Relaxed structures: Y2SSe2

One point defect at a time was put into Y2SSe2: S vacancy; Y vacancy (6-fold site); He interstitial. The perfect cell has 30 atoms. Its lattice was held, and the atoms relaxed.

Y2SSe2 (Cmcm), relaxed in r2SCAN+D3(BJ):
{"group": "Cmcm", "cell": {"a": 3.948, "b": 13.005, "c": 9.487}, "sites": [["S", "4c", 0, 0.0953, 0.75], ["Se", "8f", 0, 0.3518, 0.567], ["Y", "4a", 0, 0, 0], ["Y", "4c", 0, 0.2619, 0.25]]}

A neutral S vacancy in Y2SSe2 (Cmcm), 30-atom cell, spin-polarized, relaxed in r2SCAN:
{"group": "Amm2", "cell": {"a": 9.533, "b": 11.909, "c": 13.074}, "sites": [["S", "2a", 0, 0, 0.2405], ["S", "4d", 0, 0.1674, 0.7372], ["S", "4e", 0.5, 0.1693, 0.9283], ["Se", "4c", 0.183, 0, 0.9821], ["Se", "4c", 0.3187, 0, 0.6839], ["Se", "8f", 0.1883, 0.164, 0.4807], ["Se", "8f", 0.3188, 0.1657, 0.1863], ["Y", "2a", 0, 0, 0.5945], ["Y", "2b", 0.5, 0, 0.0697], ["Y", "4c", 0.2484, 0, 0.3314], ["Y", "4d", 0, 0.1668, 0.094], ["Y", "4e", 0.5, 0.1708, 0.5769], ["Y", "8f", 0.2501, 0.1658, 0.8327]]}

A neutral S vacancy in Y2SSe2 (Cmcm), 30-atom cell, spin-polarized, relaxed in PBEsol:
{"group": "Amm2", "cell": {"a": 9.399, "b": 11.771, "c": 12.91}, "sites": [["S", "2a", 0, 0, 0.2423], ["S", "4d", 0, 0.1672, 0.7373], ["S", "4e", 0.5, 0.1695, 0.9278], ["Se", "4c", 0.1834, 0, 0.9836], ["Se", "4c", 0.3184, 0, 0.6822], ["Se", "8f", 0.1887, 0.1643, 0.4822], ["Se", "8f", 0.3185, 0.1656, 0.1849], ["Y", "2a", 0, 0, 0.5938], ["Y", "2b", 0.5, 0, 0.0697], ["Y", "4c", 0.2499, 0, 0.3316], ["Y", "4d", 0, 0.1667, 0.0943], ["Y", "4e", 0.5, 0.1709, 0.5766], ["Y", "8f", 0.25, 0.1656, 0.8326]]}

A neutral S vacancy in Y2SSe2 (Cmcm), 30-atom cell, spin-polarized, relaxed in r2SCAN+D3(BJ):
{"group": "Amm2", "cell": {"a": 9.487, "b": 11.845, "c": 13.005}, "sites": [["S", "2a", 0, 0, 0.2418], ["S", "4d", 0, 0.1673, 0.7376], ["S", "4e", 0.5, 0.1694, 0.9277], ["Se", "4c", 0.1829, 0, 0.9824], ["Se", "4c", 0.3188, 0, 0.6834], ["Se", "8f", 0.1881, 0.1642, 0.4811], ["Se", "8f", 0.3189, 0.1657, 0.1859], ["Y", "2a", 0, 0, 0.5941], ["Y", "2b", 0.5, 0, 0.0697], ["Y", "4c", 0.2499, 0, 0.3318], ["Y", "4d", 0, 0.1665, 0.0942], ["Y", "4e", 0.5, 0.1703, 0.5765], ["Y", "8f", 0.25, 0.1657, 0.8326]]}

A neutral Y vacancy (6-fold site) in Y2SSe2 (Cmcm), 30-atom cell, spin-polarized, relaxed in r2SCAN (doubtful: the cell, or its vacuum, may be too small for this result):
{"group": "C2/m", "cell": {"a": 13.074, "b": 11.909, "c": 9.533, "beta": 90.0}, "sites": [["S", "4i", 0.0917, 0, 0.7532], ["S", "8j", 0.0916, 0.3311, 0.7491], ["Se", "4i", 0.1426, 0.5, 0.0737], ["Se", "4i", 0.1488, 0.5, 0.4436], ["Se", "8j", 0.1462, 0.1664, 0.4219], ["Se", "8j", 0.1756, 0.1879, 0.0561], ["Y", "2c", 0, 0, 0.5], ["Y", "4g", 0, 0.3322, 0], ["Y", "4h", 0, 0.332, 0.5], ["Y", "4i", 0.2309, 0.5, 0.7565], ["Y", "8j", 0.2315, 0.1594, 0.7345]]}

A neutral Y vacancy (6-fold site) in Y2SSe2 (Cmcm), 30-atom cell, spin-polarized, relaxed in PBEsol (doubtful: the cell, or its vacuum, may be too small for this result):
{"group": "C2/m", "cell": {"a": 12.91, "b": 11.771, "c": 9.399, "beta": 90.0}, "sites": [["S", "4i", 0.09, 0, 0.7557], ["S", "8j", 0.092, 0.3314, 0.7494], ["Se", "4i", 0.1442, 0.5, 0.0748], ["Se", "4i", 0.1503, 0.5, 0.4443], ["Se", "8j", 0.1474, 0.1663, 0.4216], ["Se", "8j", 0.1756, 0.1866, 0.0552], ["Y", "2c", 0, 0, 0.5], ["Y", "4g", 0, 0.3321, 0], ["Y", "4h", 0, 0.3319, 0.5], ["Y", "4i", 0.2321, 0.5, 0.7571], ["Y", "8j", 0.2315, 0.1592, 0.7353]]}

A neutral Y vacancy (6-fold site) in Y2SSe2 (Cmcm), 30-atom cell, spin-polarized, relaxed in r2SCAN+D3(BJ) (doubtful: the cell, or its vacuum, may be too small for this result):
{"group": "C2/m", "cell": {"a": 13.005, "b": 11.845, "c": 9.487, "beta": 90.0}, "sites": [["S", "4i", 0.09, 0, 0.7552], ["S", "8j", 0.0915, 0.3314, 0.7492], ["Se", "4i", 0.1429, 0.5, 0.0744], ["Se", "4i", 0.1493, 0.5, 0.4434], ["Se", "8j", 0.1465, 0.1664, 0.4217], ["Se", "8j", 0.1752, 0.1869, 0.0558], ["Y", "2c", 0, 0, 0.5], ["Y", "4g", 0, 0.3317, 0], ["Y", "4h", 0, 0.332, 0.5], ["Y", "4i", 0.2318, 0.5, 0.7569], ["Y", "8j", 0.2313, 0.1592, 0.7351]]}

A neutral He interstitial in Y2SSe2 (Cmcm), 30-atom cell, relaxed in r2SCAN:
{"group": "Amm2", "cell": {"a": 9.533, "b": 11.909, "c": 13.074}, "sites": [["He", "2b", 0.5, 0, 0.2452], ["S", "2a", 0, 0, 0.2442], ["S", "2b", 0.5, 0, 0.4406], ["S", "4d", 0, 0.1657, 0.744], ["S", "4e", 0.5, 0.1686, 0.9342], ["Se", "4c", 0.1832, 0, 0.9872], ["Se", "4c", 0.3167, 0, 0.6925], ["Se", "8f", 0.1824, 0.1661, 0.4869], ["Se", "8f", 0.3121, 0.1686, 0.19], ["Y", "2a", 0, 0, 0.6013], ["Y", "2b", 0.5, 0, 0.0715], ["Y", "4c", 0.2488, 0, 0.3405], ["Y", "4d", 0, 0.1675, 0.1021], ["Y", "4e", 0.5, 0.1669, 0.5798], ["Y", "8f", 0.2491, 0.1667, 0.8394]]}

A neutral He interstitial in Y2SSe2 (Cmcm), 30-atom cell, relaxed in PBEsol:
{"group": "Amm2", "cell": {"a": 9.399, "b": 11.771, "c": 12.91}, "sites": [["He", "2b", 0.5, 0, 0.2457], ["S", "2a", 0, 0, 0.2442], ["S", "2b", 0.5, 0, 0.4407], ["S", "4d", 0, 0.166, 0.7441], ["S", "4e", 0.5, 0.1687, 0.934], ["Se", "4c", 0.1832, 0, 0.9884], ["Se", "4c", 0.3164, 0, 0.6911], ["Se", "8f", 0.1828, 0.1661, 0.4885], ["Se", "8f", 0.3115, 0.1683, 0.1884], ["Y", "2a", 0, 0, 0.6012], ["Y", "2b", 0.5, 0, 0.0722], ["Y", "4c", 0.2488, 0, 0.3406], ["Y", "4d", 0, 0.1673, 0.1015], ["Y", "4e", 0.5, 0.1671, 0.5801], ["Y", "8f", 0.2492, 0.1668, 0.8394]]}

A neutral He interstitial in Y2SSe2 (Cmcm), 30-atom cell, relaxed in r2SCAN+D3(BJ):
{"group": "Amm2", "cell": {"a": 9.487, "b": 11.845, "c": 13.005}, "sites": [["He", "2b", 0.5, 0, 0.2455], ["S", "2a", 0, 0, 0.2445], ["S", "2b", 0.5, 0, 0.4405], ["S", "4d", 0, 0.1657, 0.7443], ["S", "4e", 0.5, 0.1686, 0.9338], ["Se", "4c", 0.183, 0, 0.9875], ["Se", "4c", 0.3169, 0, 0.6922], ["Se", "8f", 0.1823, 0.1661, 0.4872], ["Se", "8f", 0.3123, 0.1685, 0.1897], ["Y", "2a", 0, 0, 0.601], ["Y", "2b", 0.5, 0, 0.0719], ["Y", "4c", 0.2491, 0, 0.3404], ["Y", "4d", 0, 0.1674, 0.1018], ["Y", "4e", 0.5, 0.167, 0.5801], ["Y", "8f", 0.2491, 0.1667, 0.8395]]}
